Relaxed structures: F-43m AlAs(110) on Cmc21 Bi2GeO5(100)

4 cells of AlAs(110) on 3 of Bi2GeO5(100), with [001] along [010]; the film is strained by +0.2% and −3.2% in the plane and +1.3% along its normal. The learned potential PET-MAD placed the film on the substrate, for up to three pairs of terminations. DFT then relaxed up to 6 Å on each side of the interface, with the rest of the substrate held and the rest of the film rigid, and the same atoms of each slab alone.

The strained slab of F-43m AlAs(110) alone (36 Al and 36 As atoms), relaxed in r2SCAN+rVV10:
72
Lattice="0 5.4836 0 -16.068 0 0 0 0 30.24" pbc="T T F"
As -12.629 2.713 6.76
As -8.612 2.714 6.761
As -4.595 2.713 6.76
As -0.578 2.714 6.761
Al -14.637 3.861 7.441
Al -10.621 3.861 7.44
Al -6.603 3.861 7.441
Al -2.587 3.861 7.44
Al -12.628 1.56 8.934
Al -8.612 1.56 8.934
Al -4.595 1.56 8.934
Al -0.578 1.56 8.934
As -14.637 0.169 9.054
As -10.62 0.168 9.053
As -6.603 0.169 9.053
As -2.586 0.168 9.053
As -12.628 2.877 11.032
As -8.611 2.877 11.033
As -4.594 2.877 11.032
As -0.577 2.877 11.033
Al -14.636 4.269 11.082
Al -10.62 4.269 11.082
Al -6.603 4.269 11.082
Al -2.586 4.269 11.082
As -14.637 0.163 13.088
As -10.62 0.163 13.088
As -6.603 0.163 13.088
As -2.586 0.163 13.088
Al -12.628 1.543 13.088
Al -8.611 1.543 13.088
Al -4.594 1.543 13.088
Al -0.577 1.543 13.088
As -12.628 2.905 15.118
As -8.611 2.905 15.118
As -4.594 2.905 15.118
As -0.577 2.905 15.118
Al -14.637 4.285 15.119
Al -10.62 4.285 15.119
Al -6.603 4.285 15.119
Al -2.586 4.285 15.119
As -14.637 0.163 17.149
As -10.62 0.163 17.149
As -6.603 0.163 17.149
As -2.586 0.163 17.149
Al -12.628 1.543 17.149
Al -8.611 1.543 17.149
Al -4.594 1.543 17.149
Al -0.577 1.543 17.149
As -12.629 2.876 19.2
As -8.611 2.876 19.2
As -4.595 2.876 19.2
As -0.578 2.876 19.2
Al -14.636 4.268 19.152
Al -10.619 4.268 19.152
Al -6.602 4.268 19.152
Al -2.585 4.268 19.152
As -14.638 0.167 21.175
As -10.621 0.167 21.175
As -6.604 0.167 21.175
As -2.587 0.167 21.175
Al -12.629 1.557 21.304
Al -8.612 1.557 21.304
Al -4.595 1.557 21.304
Al -0.578 1.557 21.304
Al -14.64 3.85 22.783
Al -10.623 3.85 22.783
Al -6.606 3.85 22.783
Al -2.589 3.85 22.783
As -12.632 2.709 23.469
As -8.615 2.709 23.469
As -4.598 2.709 23.469
As -0.581 2.709 23.469
